Relaxed surfaces of Ti3Bi2Na2O10 (Pc)

Miller indices refer to the conventional cell with roughly a = 14.5 Å, b = 5.4 Å, c = 5.5 Å, beta = 100.9°. A slab's termination, or an adsorbate's site, needn't be the most stable one. Unless it was free, the lattice is the bulk crystal's, which may come from another functional.

A (010) slab (8 Bi, 8 Na, 40 O and 12 Ti atoms), relaxed in r2SCAN+rVV10:
68
Lattice="5.4326 0 0 2.7091 14.2323 0 0 0 25.3063" pbc="T T F"
O 4.485 4.129 7.703
O 4.205 10.58 7.737
O 3.962 13.993 7.709
Bi 5.306 2.163 8.211
O 3.038 1.966 8.272
Bi 2.807 12.068 8.434
Na 5.602 5.958 8.619
Na 2.87 8.081 8.615
Ti 2.966 4.119 8.706
O 2.464 5.785 8.705
O 5.338 8.167 8.689
Ti 2.643 0.067 8.755
Ti 5.431 9.878 8.884
O 5.817 12.485 9.097
O 7.296 10.121 9.506
O 4.584 0.52 9.659
O 1.092 3.433 9.683
O 1.794 0.263 10.339
O 3.844 3.945 10.326
O 4.542 10.106 10.475
O 3.002 12.352 10.63
O 5.582 5.938 11.087
Ti 5.423 0.045 11.228
Na 2.693 6.02 11.19
Bi 2.541 2.23 11.334
Ti 5.5 4.244 11.302
Ti 2.721 10.019 11.277
Bi 5.277 12.168 11.303
Na 5.499 8.152 11.408
O 2.645 8.311 11.522
O 5.686 1.887 11.765
O 1.762 4.084 12.338
O 6.692 10.633 12.391
O 6.763 13.839 12.389
O 3.976 10.633 12.916
O 4.046 13.839 12.917
O 4.478 4.084 12.968
O 2.97 1.887 13.542
O 5.361 8.311 13.784
Na 2.783 8.152 13.899
Bi 5.257 2.23 13.972
Ti 2.784 4.244 14.004
Ti 5.438 10.019 14.03
Bi 2.561 12.168 14.004
Ti 2.707 0.045 14.079
Na 5.409 6.02 14.116
O 2.866 5.938 14.219
O 5.719 12.352 14.676
O 7.259 10.106 14.831
O 4.51 0.263 14.968
O 1.128 3.945 14.98
O 1.867 0.52 15.647
O 3.808 3.433 15.623
O 4.579 10.121 15.801
O 3.101 12.485 16.209
Ti 2.715 9.878 16.422
Ti 5.36 0.067 16.551
Ti 5.682 4.119 16.6
O 5.18 5.785 16.602
O 2.622 8.167 16.617
Na 2.885 5.958 16.688
Na 5.586 8.081 16.691
Bi 5.523 12.068 16.872
O 5.755 1.966 17.034
Bi 2.59 2.163 17.095
O 1.769 4.129 17.603
O 6.922 10.58 17.57
O 6.678 13.993 17.598

A (010) slab (12 Bi, 12 Na, 60 O and 18 Ti atoms), relaxed in r2SCAN+rVV10 with the first 42 atoms held:
102
Lattice="5.4326 0 0 2.7091 14.2323 0 0 0 30.6933" pbc="T T F"
O 5.705 1.92 11.676
O 1.773 4.109 12.381
O 6.736 10.537 12.463
O 6.81 13.92 12.509
O 4.02 10.537 12.843
O 4.093 13.92 12.797
O 4.489 4.109 12.925
O 2.989 1.92 13.63
O 5.434 8.266 13.762
Na 2.834 8.225 13.945
Bi 5.232 2.202 13.984
Ti 2.796 4.28 14.005
Ti 5.503 9.969 13.999
Bi 2.502 12.053 14.011
Ti 5.431 14.221 14.008
Na 5.528 6.029 14.051
O 2.737 5.982 14.241
O 5.695 12.292 14.405
O 7.234 10.125 15.036
O 4.417 0.258 15.167
O 1.354 3.703 15.2
O 1.7 0.258 15.526
O 4.071 3.703 15.493
O 4.518 10.125 15.657
O 2.979 12.292 16.288
O 5.453 5.982 16.453
Na 2.811 6.029 16.642
Bi 2.516 2.202 16.71
Ti 5.512 4.28 16.689
Na 5.55 8.225 16.749
Ti 2.787 9.969 16.694
Bi 5.218 12.053 16.683
Ti 2.715 14.221 16.685
O 2.718 8.266 16.932
O 5.705 1.92 17.063
O 1.773 4.109 17.768
O 6.736 10.537 17.85
O 6.81 13.92 17.896
O 4.02 10.537 18.23
O 4.093 13.92 18.184
O 4.489 4.109 18.312
O 2.989 1.92 19.017
O 4.558 4.095 7.702
O 4.206 10.574 7.723
O 4.023 13.973 7.674
Bi 5.357 2.121 8.238
O 3.1 1.941 8.269
Bi 2.869 12.083 8.466
Na 5.654 5.965 8.579
Na 2.907 8.089 8.582
O 5.418 8.196 8.64
Ti 3.021 4.099 8.677
O 2.525 5.768 8.659
Ti 2.686 0.041 8.756
Ti 5.478 9.907 8.853
O 5.785 12.427 9.12
O 7.338 10.128 9.525
O 4.608 0.437 9.656
O 1.162 3.425 9.689
O 1.803 0.288 10.297
O 3.868 3.922 10.313
O 4.583 10.097 10.447
O 3.055 12.344 10.692
O 5.619 5.93 11.032
Na 2.713 5.996 11.154
Ti 0.016 0.054 11.268
Bi 2.54 2.241 11.346
Ti 5.514 4.239 11.285
Ti 2.771 9.968 11.278
Bi 5.263 12.126 11.324
Na 5.533 8.136 11.377
O 2.701 8.261 11.492
O 5.417 8.261 19.201
Bi 5.256 2.241 19.347
Na 2.817 8.136 19.316
Ti 2.733 0.054 19.426
Ti 2.798 4.239 19.408
Ti 5.487 9.968 19.416
Bi 2.546 12.126 19.369
Na 5.429 5.996 19.539
O 2.903 5.93 19.661
O 5.771 12.344 20.001
O 7.3 10.097 20.247
O 4.52 0.288 20.396
O 1.152 3.922 20.381
O 1.891 0.437 21.037
O 3.878 3.425 21.004
O 4.621 10.128 21.169
O 3.069 12.427 21.574
Ti 2.762 9.907 21.84
Ti 5.402 0.041 21.937
Ti 5.737 4.099 22.016
O 5.241 5.768 22.035
Na 2.937 5.965 22.114
Na 5.624 8.089 22.112
O 2.701 8.196 22.053
Bi 5.586 12.083 22.227
O 0.384 1.941 22.424
Bi 2.641 2.121 22.456
O 1.841 4.095 22.991
O 6.922 10.574 22.97
O 6.74 13.973 23.019
